Relaxed structures: Fd-3m MgAl2O4(100) on I-4 ZnGa2Se4(100)

2 cells of MgAl2O4(100) on 1 of ZnGa2Se4(100), with [011] along [010]; the film is strained by −2.9% and −4.6% in the plane and +4.0% along its normal. The learned potential PET-MAD placed the film on the substrate, for up to three pairs of terminations. DFT then relaxed up to 6 Å on each side of the interface, with the rest of the substrate held and the rest of the film rigid, and the same atoms of each slab alone.

The interface (36 Al, 14 Ga, 18 Mg, 72 O, 28 Se and 7 Zn atoms), relaxed in r2SCAN+rVV10:
175
Lattice="5.5327 0 0 0 10.8763 0 0 0 53.76" pbc="T T F"
Se 1.448 1.269 7.173
Se 4.108 4.161 7.275
Ga 2.735 2.649 8.522
Zn 0.331 0.429 9.011
Ga 5.198 5.013 9.101
Se 4.11 6.917 10.041
Se 1.465 9.426 10.086
Se 4.124 1.496 10.242
Se 1.405 3.945 10.232
Ga 2.786 10.86 11.537
Zn 2.758 5.484 11.553
Ga 0.014 8.172 11.555
Se 1.337 1.426 12.853
Se 4.229 4.01 12.88
Se 1.437 6.887 13.026
Se 4.061 9.427 12.991
Zn 0 0 14.32
Ga 2.766 2.719 14.32
Ga 0 5.438 14.32
Se 4.096 6.887 15.615
Se 1.472 9.427 15.65
Se 4.204 1.449 15.792
Se 1.295 3.989 15.758
Ga 2.766 0 17.087
Zn 2.766 5.438 17.087
Ga 0 8.157 17.087
Se 1.329 1.449 18.382
Se 4.238 3.989 18.416
Se 4.061 9.427 18.524
Se 1.437 6.887 18.558
Zn 0 0 19.853
Ga 2.766 2.719 19.853
Ga 0 5.438 19.853
Se 4.041 6.871 21.104
Se 1.466 9.372 21.116
Se 4.223 1.452 21.322
Se 1.301 3.999 21.299
Ga 5.516 8.095 22.549
Ga 2.814 10.787 22.521
Zn 2.677 5.515 22.678
Se 1.36 1.368 23.742
Se 4.107 9.393 24.026
Se 4.281 4.302 24.097
Se 1.265 6.905 24.129
Ga 2.868 2.67 25.065
Zn 0.282 10.671 25.27
Ga 5.228 5.782 25.935
Se 4.174 1.276 26.57
Se 1.25 3.607 26.57
O 1.358 9.871 26.638
O 0.976 6.608 27.052
O 3.884 6.132 27.159
Al 2.95 10.166 27.184
Al 2.277 5.573 27.482
O 4.156 9.01 27.496
Mg 0.492 8.382 27.643
Mg 1.176 1.837 28.444
O 2.713 10.629 29.017
O 2.709 5.059 29.159
O 5.181 5.006 29.284
Al 4.104 6.447 29.28
Al 4.058 9.115 29.347
O 5.244 10.593 29.323
Al 4.017 0.977 29.545
O 2.734 2.354 29.53
O 2.771 7.772 29.478
O 5.368 7.801 29.497
O 5.243 2.36 29.582
Al 3.988 3.756 29.577
Mg 1.187 5.068 30.373
Mg 1.274 10.404 30.383
O 4.032 6.526 31.29
O 4 9.038 31.283
O 3.959 1.087 31.39
O 3.963 3.582 31.407
Al 2.627 7.744 31.391
Al 5.411 7.763 31.438
Al 2.583 2.334 31.532
Al 5.381 2.33 31.532
O 1.228 1.055 31.616
O 1.22 3.591 31.643
O 1.252 6.495 31.64
O 1.254 9.011 31.648
Mg 4.005 5.115 32.559
Mg 4.008 10.44 32.559
O 2.512 2.321 33.43
O 5.501 2.321 33.43
O 2.512 7.759 33.43
O 5.501 7.759 33.43
Al 1.24 0.961 33.588
Al 1.24 3.68 33.589
Al 1.24 6.399 33.588
Al 1.24 9.119 33.589
O 2.512 5.04 33.747
O 5.5 5.04 33.747
O 2.512 10.478 33.747
O 5.5 10.478 33.747
Mg 4.007 2.321 34.623
Mg 4.007 7.76 34.623
O 1.24 0.855 35.529
O 1.24 3.787 35.529
O 1.24 6.293 35.529
O 1.24 9.225 35.529
Al 2.623 5.041 35.685
Al 5.389 5.04 35.685
Al 2.623 10.479 35.685
Al 5.389 10.479 35.685
O 4.007 0.856 35.841
O 4.005 3.787 35.841
O 4.007 6.294 35.841
O 4.005 9.225 35.841
Mg 1.24 2.321 36.746
Mg 1.24 7.759 36.746
O 2.734 5.04 37.623
O 5.279 5.04 37.624
O 2.734 10.478 37.623
O 5.279 10.478 37.624
Al 4.006 0.962 37.783
Al 4.007 3.68 37.782
Al 4.006 6.4 37.783
Al 4.007 9.118 37.782
O 2.734 2.321 37.941
O 5.279 2.321 37.941
O 2.734 7.759 37.941
O 5.279 7.759 37.941
Mg 1.24 5.04 38.817
Mg 1.24 10.479 38.817
O 4.006 1.068 39.723
O 4.006 3.574 39.723
O 4.006 6.506 39.723
O 4.006 9.012 39.723
Al 2.623 2.321 39.879
Al 5.389 2.322 39.879
Al 2.623 7.759 39.879
Al 5.389 7.76 39.879
O 1.239 1.068 40.035
O 1.24 3.575 40.035
O 1.239 6.506 40.035
O 1.24 9.013 40.035
Mg 4.062 5.034 40.939
Mg 4.062 10.472 40.939
O 2.516 2.318 41.813
O 5.496 2.323 41.823
O 2.516 7.756 41.813
O 5.496 7.762 41.823
Al 1.22 0.976 41.951
Al 1.246 3.686 41.978
Al 1.22 6.414 41.951
Al 1.246 9.124 41.978
O 2.526 5.108 42.082
O 2.526 10.546 42.082
O 0.005 5.059 42.164
O 0.005 10.498 42.164
Mg 4.008 2.17 43.035
Mg 4.008 7.608 43.035
O 1.343 3.755 43.835
O 1.343 9.193 43.835
Al 2.692 5.074 43.904
Al 2.692 10.513 43.904
O 1.299 0.819 44.169
O 3.915 3.726 44.181
O 1.299 6.257 44.169
O 3.915 9.164 44.181
O 4.092 0.72 44.312
Al 5.479 4.937 44.272
O 4.092 6.158 44.312
Al 5.479 10.375 44.272
Mg 1.352 2.49 45.359
Mg 1.352 7.928 45.359
Al 4.067 3.264 45.918
Al 4.067 8.702 45.918
O 0.075 3.967 45.987
O 0.075 9.405 45.987
O 2.748 2.576 46.606
O 2.748 8.015 46.606

The strained slab of Fd-3m MgAl2O4(100) alone (36 Al, 18 Mg and 72 O atoms), relaxed in r2SCAN+rVV10:
126
Lattice="5.5327 0 0 0 10.8763 0 0 0 33.6" pbc="T T F"
O 1.853 0.98 6.975
O 1.416 8.771 7.005
O 3.914 6.63 7.397
Mg 5.291 8.015 7.393
O 3.792 9.255 7.494
Al 2.301 10.319 7.453
Al 2.698 7.802 7.656
Mg 1.284 2.151 8.315
O 5.279 4.966 9.238
O 2.811 4.985 9.27
Al 4.071 6.292 9.268
O 2.7 10.558 9.27
O 5.201 10.58 9.329
O 5.265 7.802 9.443
O 5.253 2.332 9.485
O 2.705 7.789 9.451
Al 4.045 9.215 9.468
Al 4.004 0.974 9.601
O 2.763 2.34 9.57
Al 4.03 3.753 9.582
Mg 1.269 5.064 10.332
Mg 1.184 10.46 10.441
O 4.007 6.53 11.292
O 3.985 9.013 11.325
O 4.005 1.095 11.425
O 4.027 3.562 11.426
Al 2.609 7.737 11.449
Al 5.398 7.74 11.427
Al 2.611 2.35 11.543
Al 5.413 2.342 11.551
O 1.239 6.496 11.634
O 1.234 9.004 11.649
O 1.241 1.073 11.658
O 1.244 3.599 11.653
Mg 4.008 5.104 12.557
Mg 4.004 10.446 12.582
O 2.511 2.325 13.443
O 5.5 2.325 13.443
O 2.511 7.763 13.443
O 5.5 7.763 13.443
Al 1.239 0.966 13.601
Al 1.239 3.685 13.602
Al 1.239 6.404 13.601
Al 1.239 9.123 13.602
O 2.511 5.044 13.76
O 5.499 5.045 13.76
O 2.511 10.482 13.76
O 5.499 10.483 13.76
Mg 4.006 2.326 14.637
Mg 4.006 7.764 14.637
O 1.239 0.859 15.543
O 1.239 3.792 15.542
O 1.239 6.297 15.543
O 1.239 9.23 15.542
Al 2.622 5.045 15.698
Al 5.388 5.045 15.698
Al 2.622 10.483 15.698
Al 5.388 10.483 15.698
O 4.006 0.86 15.854
O 4.005 3.791 15.854
O 4.006 6.298 15.854
O 4.005 9.229 15.854
Mg 1.239 2.325 16.76
Mg 1.239 7.763 16.76
O 2.733 5.044 17.637
O 5.277 5.045 17.637
O 2.733 10.482 17.637
O 5.277 10.483 17.637
Al 4.005 0.966 17.796
Al 4.006 3.685 17.795
Al 4.005 6.404 17.796
Al 4.006 9.123 17.795
O 2.733 2.325 17.954
O 5.278 2.325 17.954
O 2.733 7.764 17.954
O 5.278 7.763 17.954
Mg 1.239 5.045 18.831
Mg 1.239 10.483 18.831
O 4.005 1.072 19.736
O 4.005 3.578 19.737
O 4.005 6.511 19.736
O 4.005 9.016 19.737
Al 2.622 2.325 19.892
Al 5.388 2.326 19.892
Al 2.622 7.764 19.892
Al 5.388 7.764 19.892
O 1.238 1.072 20.048
O 1.239 3.579 20.048
O 1.238 6.51 20.048
O 1.239 9.017 20.048
Mg 4.061 5.038 20.952
Mg 4.061 10.476 20.952
O 2.515 2.322 21.826
O 5.495 2.328 21.837
O 2.515 7.76 21.826
O 5.495 7.766 21.837
Al 1.219 0.98 21.965
Al 1.245 3.69 21.992
Al 1.219 6.418 21.965
Al 1.245 9.128 21.992
O 2.526 5.112 22.095
O 2.526 10.55 22.095
O 0.004 5.064 22.177
O 0.004 10.502 22.177
Mg 4.007 2.174 23.048
Mg 4.007 7.612 23.048
O 1.342 3.759 23.848
O 1.342 9.197 23.848
Al 2.691 5.079 23.917
Al 2.691 10.517 23.917
O 1.298 0.823 24.182
O 3.914 3.73 24.194
O 1.298 6.261 24.182
O 3.914 9.168 24.194
O 4.091 0.724 24.326
Al 5.478 4.941 24.285
O 4.091 6.162 24.326
Al 5.478 10.379 24.285
Mg 1.351 2.494 25.373
Mg 1.351 7.932 25.373
Al 4.066 3.268 25.931
Al 4.066 8.706 25.931
O 0.074 3.971 26
O 0.074 9.409 26
O 2.747 2.581 26.619
O 2.747 8.019 26.619
